Relaxed crystal structures

Pb(AsF6)F (P-1), relaxed in r2SCAN+rVV10:
{"group": "P-1", "cell": {"a": 4.608, "b": 7.194, "c": 7.355, "alpha": 106.36, "beta": 101.82, "gamma": 90.49}, "sites": [["Pb", "2i", 0.1752, 0.3466, 0.2914], ["As", "2i", 0.3508, 0.1868, 0.7858], ["F", "2i", 0.0702, 0.063, 0.8395], ["F", "2i", 0.1261, 0.185, 0.563], ["F", "2i", 0.2106, 0.4061, 0.8941], ["F", "2i", 0.2807, 0.5753, 0.5892], ["F", "2i", 0.3683, 0.6877, 0.2668], ["F", "2i", 0.4266, 0.8002, 0.9886], ["F", "2i", 0.4831, 0.9678, 0.6798]]}

PbThF6 (Pmma), relaxed in r2SCAN+rVV10:
{"group": "Pmma", "cell": {"a": 7.285, "b": 4.087, "c": 7.343}, "sites": [["Th", "2e", 0.25, 0, 0.3367], ["Pb", "2f", 0.25, 0.5, 0.839], ["F", "2e", 0.25, 0, 0.0262], ["F", "2f", 0.25, 0.5, 0.501], ["F", "4i", 0.5734, 0, 0.3483], ["F", "4j", 0.4137, 0.5, 0.1986]]}

PbThF6 (Cmme), relaxed in r2SCAN+rVV10:
{"group": "Cmme", "cell": {"a": 8.061, "b": 12.053, "c": 5.35}, "sites": [["Th", "4a", 0.25, 0, 0], ["Pb", "4g", 0, 0.25, 0.4808], ["F", "8m", 0, 0.0666, 0.1922], ["F", "16o", 0.3218, 0.1378, 0.2668]]}

PbYF5 (P21/m), relaxed in r2SCAN+rVV10:
{"group": "P2_1/m", "cell": {"a": 7.166, "b": 3.955, "c": 6.919, "beta": 73.2}, "sites": [["Pb", "2e", -0.012, 0.25, 0.2631], ["Y", "2e", 0.5079, 0.25, 0.7465], ["F", "2e", 0.1763, 0.25, 0.4944], ["F", "2e", 0.1944, 0.25, 0.8922], ["F", "2e", 0.4644, 0.25, 0.1094], ["F", "2e", 0.8021, 0.25, 0.7813], ["F", "2e", 0.5956, 0.25, 0.4026]]}

BaPbF4 (P4/mmm), relaxed in r2SCAN+rVV10:
{"group": "P4/mmm", "cell": {"a": 4.261, "c": 6.025}, "sites": [["Ba", "1a", 0, 0, 0], ["Pb", "1d", 0.5, 0.5, 0.5], ["F", "4i", 0, 0.5, 0.2603]]}

SrPbF4 (P4/mmm), relaxed in r2SCAN:
{"group": "P4/mmm", "cell": {"a": 4.138, "c": 5.864}, "sites": [["Sr", "1a", 0, 0, 0], ["Pb", "1d", 0.5, 0.5, 0.5], ["F", "4i", 0, 0.5, 0.2442]]}
